Relaxed point defects in V2O5 (Pnma)

Each is one defect in a periodic cell, named by the atoms that it adds and removes. Nearby atoms may have rearranged, and its site needn't be the most stable one. Unless it was free, the lattice is the bulk crystal's, which may come from another functional.

Ti in place of one V atom (O60TiV23, charge +1), loosely relaxed in r2SCAN+rVV10:
84
Lattice="0 0 9.849 9.8973 0 0 0 10.6659 0" pbc="T T T"
V 3.736 4.464 0.194
V 3.735 7.977 0.195
O 4.384 2.724 0.412
O 0.643 6.22 0.394
O 4.286 6.221 0.414
O 4.381 9.718 0.413
O 0.475 2.662 0.482
O 0.477 9.78 0.482
Ti 4.121 0.887 0.676
V 0.432 0.888 1.044
O 7.259 2.761 0.975
V 0.663 4.452 1.037
V 0.664 7.989 1.037
O 7.257 9.68 0.976
O 7.16 6.222 1.086
O 2.232 0.89 1.361
O 2.391 4.386 1.391
O 2.392 8.054 1.393
O 4.749 0.888 2.515
O 9.69 0.888 2.509
O 4.872 4.435 2.491
O 9.831 4.496 2.459
O 9.83 7.946 2.458
O 4.872 8.008 2.491
O 7.295 0.888 3.45
O 7.355 4.419 3.452
O 7.355 8.023 3.452
O 2.134 2.625 3.771
O 2.153 6.22 3.777
O 2.135 9.817 3.77
V 5.634 0.888 3.915
V 5.649 4.444 3.886
V 5.65 7.998 3.887
O 5.594 2.646 4.527
O 9.194 2.662 4.53
O 5.591 6.221 4.498
O 9.211 6.221 4.521
O 5.595 9.796 4.527
O 9.195 9.779 4.53
V 8.658 0.887 4.709
V 8.656 4.45 4.702
V 8.656 7.991 4.702
V 1.25 2.662 5.099
V 1.263 6.22 5.098
V 1.251 9.78 5.099
O 0.67 0.887 5.29
O 0.715 4.433 5.271
O 0.715 8.007 5.27
O 4.363 0.888 5.416
O 4.342 4.433 5.4
O 4.343 8.009 5.401
O 7.743 0.888 6.015
V 4.261 2.671 6.029
O 7.773 4.463 6.029
V 4.267 6.221 6.003
O 7.774 7.979 6.029
V 4.262 9.771 6.029
O 2.536 2.618 6.37
O 2.544 6.221 6.365
O 2.537 9.824 6.369
O 0.088 6.22 7.307
O 0.099 2.643 7.376
O 5.013 6.22 7.414
O 0.099 9.798 7.375
O 4.973 2.642 7.463
O 4.973 9.802 7.464
O 7.477 2.702 8.232
O 7.478 9.739 8.233
O 7.514 6.221 8.331
V 9.17 2.683 8.742
O 2.922 4.446 8.675
V 9.235 6.22 8.719
O 2.919 7.997 8.677
V 9.172 9.757 8.742
O 9.278 4.456 9.345
O 9.28 7.985 9.345
O 9.126 0.887 9.373
O 5.695 4.475 9.414
O 5.693 7.968 9.413
O 5.776 0.888 9.529
V 6.277 2.734 9.561
V 6.263 6.221 9.616
V 6.277 9.708 9.561
O 2.404 0.89 9.724

Ti in place of one V atom (O60TiV23, charge +3), loosely relaxed in r2SCAN+rVV10:
84
Lattice="0 0 9.849 9.8973 0 0 0 10.6659 0" pbc="T T T"
V 3.763 4.447 0.199
V 3.765 7.979 0.192
O 0.623 2.739 0.329
O 0.652 6.234 0.345
O 4.43 2.65 0.422
O 4.304 6.215 0.359
O 0.541 9.781 0.45
O 4.418 9.791 0.414
O 2.532 0.891 0.5
V 4.185 0.878 0.75
Ti 0.671 0.944 0.912
O 7.292 2.673 0.946
O 7.294 9.764 0.938
V 0.689 4.492 0.99
O 7.195 6.229 1.047
V 0.678 7.997 1.004
O 2.425 4.419 1.382
O 2.416 8.051 1.365
O 4.852 4.403 2.449
O 9.824 4.46 2.395
O 4.869 8.008 2.417
O 9.844 7.959 2.424
O 4.622 0.897 2.504
O 9.787 1.067 2.616
O 1.334 1.23 2.977
O 7.273 0.835 3.347
O 7.353 4.42 3.312
O 7.338 8.043 3.395
O 1.6 2.482 3.568
O 2.106 6.262 3.749
V 5.668 4.449 3.821
V 5.631 7.989 3.821
V 5.64 0.857 3.875
O 2.178 9.686 3.924
O 5.578 6.221 4.422
O 5.662 2.626 4.486
O 9.217 6.218 4.456
O 5.552 9.791 4.457
O 9.219 9.759 4.503
V 8.587 4.474 4.609
V 8.634 7.978 4.645
V 8.58 0.826 4.689
O 9.019 2.637 4.666
V 1.256 6.221 5.092
O 0.684 4.386 5.176
V 1.245 9.714 5.217
O 0.706 7.975 5.346
O 0.578 0.874 5.378
O 4.42 0.895 5.41
V 1.011 2.637 5.381
O 4.413 4.414 5.372
O 4.324 8.002 5.367
O 7.557 0.738 5.911
O 7.64 4.574 5.89
V 4.379 2.678 5.973
V 4.287 6.225 5.968
O 7.749 7.964 5.967
V 4.258 9.757 6.019
O 2.57 2.644 6.096
O 2.56 6.12 6.322
O 2.556 9.892 6.459
O 0.18 2.721 7.251
O 0.079 6.176 7.26
O 0.125 9.763 7.325
O 4.989 2.657 7.449
O 5.019 6.233 7.385
O 5.032 9.761 7.417
O 7.555 2.666 8.2
O 7.529 9.807 8.205
O 7.508 6.223 8.289
V 9.241 2.722 8.659
O 2.961 4.37 8.677
V 9.228 6.233 8.674
O 2.975 8.036 8.663
V 9.219 9.766 8.708
O 9.297 0.936 9.27
O 9.257 4.462 9.311
O 9.288 7.999 9.304
O 5.731 4.443 9.435
O 5.725 7.995 9.434
O 5.715 0.89 9.462
V 6.316 2.717 9.533
V 6.318 9.725 9.521
V 6.28 6.224 9.593

Ti in place of one V atom (O60TiV23, atomic moments summing to 0.8 μB), loosely relaxed in r2SCAN+rVV10:
84
Lattice="0 0 9.849 9.8973 0 0 0 10.6659 0" pbc="T T T"
V 3.726 4.463 0.178
V 3.727 7.979 0.179
O 4.327 2.729 0.399
O 0.621 6.221 0.413
O 4.299 6.221 0.39
O 4.327 9.713 0.4
Ti 3.848 0.888 0.529
O 0.543 2.682 0.471
O 0.543 9.76 0.472
V 0.673 4.45 1.049
V 0.673 7.992 1.05
V 0.629 0.888 1.051
O 7.123 2.674 1.094
O 7.157 6.221 1.09
O 7.124 9.769 1.094
O 2.403 4.443 1.401
O 2.403 7.999 1.402
O 2.274 0.889 1.671
O 4.797 0.888 2.438
O 9.7 0.889 2.431
O 4.879 4.465 2.465
O 9.843 4.479 2.476
O 4.878 7.977 2.465
O 9.843 7.962 2.477
O 7.303 0.888 3.447
O 7.355 4.435 3.444
O 7.355 8.008 3.444
V 5.609 0.888 3.85
O 2.178 2.685 3.823
O 2.134 6.22 3.793
O 2.178 9.758 3.822
V 5.644 4.447 3.866
V 5.644 7.995 3.866
O 5.566 2.655 4.47
O 9.21 2.664 4.507
O 5.594 6.221 4.497
O 9.196 6.221 4.541
O 5.566 9.788 4.47
O 9.21 9.778 4.506
V 8.66 0.888 4.674
V 8.653 4.441 4.696
V 8.653 8.001 4.696
V 1.255 2.669 5.126
V 1.248 6.221 5.119
V 1.255 9.773 5.125
O 0.696 0.888 5.257
O 0.701 4.439 5.294
O 0.701 8.003 5.293
O 4.321 0.888 5.351
O 4.32 4.439 5.37
O 4.32 8.003 5.37
O 7.798 0.888 6.013
V 4.247 2.667 5.985
O 7.763 4.426 6.02
V 4.26 6.221 5.986
O 7.763 8.017 6.019
V 4.247 9.775 5.985
O 2.533 2.622 6.402
O 2.54 6.222 6.372
O 2.533 9.819 6.401
O 0.076 2.668 7.347
O 0.083 6.221 7.336
O 0.076 9.773 7.347
O 5.007 2.645 7.391
O 5.016 6.222 7.392
O 5.006 9.798 7.391
O 7.496 2.68 8.343
O 7.504 6.221 8.338
O 7.496 9.762 8.342
O 2.888 4.459 8.671
V 9.218 6.221 8.745
O 2.889 7.984 8.672
V 9.208 2.667 8.755
V 9.208 9.774 8.755
O 2.368 0.887 9.374
O 9.253 0.888 9.351
O 5.693 4.461 9.429
O 9.275 4.452 9.369
O 5.694 7.982 9.43
O 9.275 7.99 9.369
O 5.677 0.888 9.463
V 6.226 2.681 9.624
V 6.245 6.221 9.628
V 6.226 9.762 9.624

Ti in place of one V atom (O60TiV23, charge +2, atomic moments summing to 0.9 μB), loosely relaxed in r2SCAN+rVV10:
84
Lattice="0 0 9.849 9.8973 0 0 0 10.6659 0" pbc="T T T"
V 3.763 4.457 0.221
V 3.763 7.987 0.222
O 0.597 2.707 0.296
O 0.676 6.222 0.331
O 0.597 9.736 0.296
O 2.574 0.889 0.374
O 4.432 2.66 0.431
O 4.291 6.222 0.404
O 4.433 9.784 0.433
Ti 0.712 0.889 0.711
V 4.208 0.889 0.741
O 7.313 2.67 0.9
O 7.314 9.773 0.899
V 0.683 4.465 0.961
V 0.682 7.979 0.961
O 7.212 6.222 1.054
O 2.407 4.371 1.385
O 2.407 8.072 1.385
O 9.581 0.889 2.413
O 9.818 4.441 2.364
O 9.817 8.003 2.364
O 4.614 0.891 2.478
O 4.859 4.428 2.461
O 4.859 8.015 2.461
O 1.02 0.887 2.635
O 7.332 4.378 3.419
O 7.331 8.067 3.42
O 7.225 0.889 3.519
O 2.152 6.222 3.749
V 5.568 0.89 3.92
O 2.238 2.691 3.913
V 5.631 4.446 3.861
V 5.63 7.999 3.861
O 2.24 9.752 3.914
O 9.198 6.222 4.441
O 5.537 2.635 4.504
O 9.205 2.648 4.501
O 5.578 6.222 4.462
O 5.536 9.81 4.503
O 9.206 9.797 4.502
V 8.649 4.45 4.656
V 8.649 7.995 4.657
V 8.664 0.889 4.757
V 1.259 6.222 5.068
V 1.261 2.684 5.181
O 0.695 4.446 5.244
O 0.695 7.998 5.245
V 1.261 9.76 5.181
O 0.682 0.889 5.316
O 4.339 0.89 5.432
O 4.338 4.437 5.393
O 4.338 8.008 5.393
V 4.231 2.686 6.043
O 7.775 4.476 5.986
V 4.258 6.222 5.995
O 7.775 7.968 5.987
V 4.231 9.759 6.043
O 7.788 0.889 6.082
O 2.531 6.222 6.344
O 2.525 2.628 6.475
O 2.525 9.817 6.475
O 0.079 2.757 7.255
O 0.054 6.222 7.263
O 0.079 9.687 7.256
O 4.989 6.222 7.414
O 4.995 2.668 7.451
O 4.994 9.777 7.45
O 7.48 2.716 8.161
O 7.479 9.727 8.161
O 7.479 6.222 8.292
V 9.183 2.717 8.641
V 9.182 9.726 8.641
O 2.967 4.422 8.694
V 9.207 6.222 8.675
O 2.968 8.023 8.694
O 9.237 0.889 9.153
O 9.238 4.469 9.313
O 9.238 7.974 9.313
O 5.72 0.889 9.457
V 6.308 2.726 9.502
O 5.716 4.458 9.457
O 5.716 7.986 9.457
V 6.308 9.718 9.503
V 6.278 6.222 9.611

Ti in place of one V atom (O120TiV47, charge -1), relaxed in r2SCAN+rVV10:
168
Lattice="-9.8973 0 9.849 9.8973 0 9.849 0 10.6659 9.849" pbc="T T T"
O -0.145 0.89 2.39
O -2.558 0.889 3.456
O -0.673 2.672 4.515
V -1.22 0.889 4.663
V 1.266 2.679 5.119
O 0.741 0.89 5.231
O 0.7 4.448 5.311
O 4.307 0.888 5.363
O -2.074 0.89 6.009
O 2.534 2.661 6.4
O -4.885 2.656 7.405
O 0.045 2.651 7.363
O 0.076 6.219 7.375
O -2.418 2.678 8.413
O -2.4 6.232 8.394
O 2.827 0.889 8.709
O 2.831 4.445 8.707
V -0.704 2.664 8.779
V -0.681 6.223 8.786
O -7.55 0.888 9.074
O -0.638 0.889 9.414
O -0.628 4.439 9.404
O -0.619 7.989 9.412
O -4.252 0.888 9.457
O 5.658 0.889 9.479
O -4.228 4.47 9.464
V -3.735 2.652 9.673
V 6.222 2.665 9.662
V -3.682 6.227 9.663
V 3.705 0.889 10.041
V 3.706 4.437 10.042
Ti -6.285 0.888 10.18
O -5.646 2.736 10.233
O 4.258 2.661 10.226
O 4.275 6.194 10.24
O 0.621 2.663 10.284
O 0.62 6.206 10.29
O 0.622 9.745 10.321
V -9.105 0.889 10.923
V 0.681 0.889 10.907
V 0.683 4.44 10.908
V 0.682 7.995 10.925
O -2.861 2.647 11.007
O 7.085 2.665 11.004
O -2.792 6.231 10.989
O 2.405 0.889 11.291
O 2.407 4.432 11.292
O 2.405 7.943 11.287
O -7.541 0.888 11.625
O -5.008 0.889 12.297
O -0.068 0.889 12.323
O 4.864 0.889 12.31
O -0.067 4.438 12.324
O 4.875 4.437 12.316
O -5.021 4.467 12.322
O -0.059 7.977 12.345
O 4.876 7.976 12.322
O -2.545 0.888 13.335
O -2.543 4.445 13.328
O 7.351 4.441 13.322
O -2.547 8.003 13.321
V -4.267 0.889 13.716
V 5.627 0.889 13.715
O -7.704 2.74 13.671
O 2.135 2.66 13.677
V -4.263 4.449 13.726
V 5.633 4.439 13.723
O -7.764 6.227 13.656
O 2.133 6.215 13.657
V -4.264 8.005 13.722
V 5.634 7.994 13.726
O 2.193 9.705 13.671
O -4.33 2.664 14.332
O 5.572 2.664 14.342
O -4.318 6.227 14.346
O 5.578 6.216 14.347
O -4.325 9.779 14.342
O -0.702 2.666 14.413
O -0.7 6.22 14.405
O -0.672 9.773 14.364
V -1.252 0.887 14.59
V -1.252 4.444 14.583
V 8.654 4.44 14.566
V -1.242 8.004 14.564
V 1.247 2.664 15.002
V -8.647 6.225 14.984
V 1.249 6.219 14.984
V 1.266 9.766 14.968
O 0.689 0.888 15.17
O 4.312 0.888 15.221
O -5.579 4.445 15.224
O 0.698 4.443 15.16
O 4.315 4.438 15.227
O -5.582 8.004 15.227
O 0.701 7.996 15.16
O 4.318 7.997 15.225
V -5.646 2.664 15.839
V 4.254 2.662 15.847
V -5.636 6.223 15.842
V 4.261 6.218 15.843
V -5.643 9.779 15.847
V 4.252 9.777 15.839
O -2.135 0.887 15.919
O -2.137 4.446 15.91
O 7.776 4.426 15.897
O -2.12 8.018 15.896
O 7.76 7.997 15.91
O -7.355 6.22 16.237
O 2.542 6.223 16.237
O 2.534 9.782 16.249
O 2.54 2.652 16.257
O -4.872 2.66 17.237
O 0.083 2.7 17.22
O -4.877 6.216 17.247
O 0.076 6.224 17.223
O 5.02 6.226 17.248
O 0.046 9.793 17.212
O 5.026 9.782 17.237
O -4.885 9.785 17.254
O -2.399 6.211 18.244
O -2.383 2.677 18.269
O -2.417 9.765 18.262
O 7.514 9.768 18.269
O 2.839 4.483 18.54
O -7.059 7.959 18.539
V -0.649 2.655 18.643
V -0.68 6.219 18.635
O 2.832 8 18.556
V -0.704 9.78 18.628
V 9.248 9.788 18.645
O -0.592 0.889 19.197
O -4.238 4.432 19.321
O -0.618 4.454 19.261
O -4.229 7.972 19.312
O -0.627 8.004 19.253
O 5.66 8.011 19.322
V -3.682 6.215 19.512
V -3.735 9.789 19.521
V 6.222 9.779 19.513
V 3.704 4.467 19.881
V -6.194 7.975 19.881
V 3.707 8.007 19.891
O 0.621 6.238 20.139
O 4.276 6.249 20.089
O -5.646 9.706 20.081
O 0.621 9.781 20.134
O 4.259 9.783 20.075
O 0.623 2.698 20.169
V 0.684 4.448 20.773
O -2.792 6.21 20.837
V 0.683 8.004 20.758
O -2.862 9.795 20.855
O 7.086 9.778 20.854
O 2.407 4.501 21.136
O 2.407 8.012 21.141
O -0.058 4.467 22.194
O -0.066 8.005 22.173
O 4.875 8.007 22.164
O -2.543 7.998 23.178
O 2.136 9.782 23.526
O -4.331 9.778 24.18
O -0.7 6.223 24.254
O -0.702 9.776 24.262
V -1.252 7.998 24.432
V 1.248 9.778 24.851
O 0.698 8 25.009
O 2.54 9.789 26.106
O 0.083 9.743 27.07
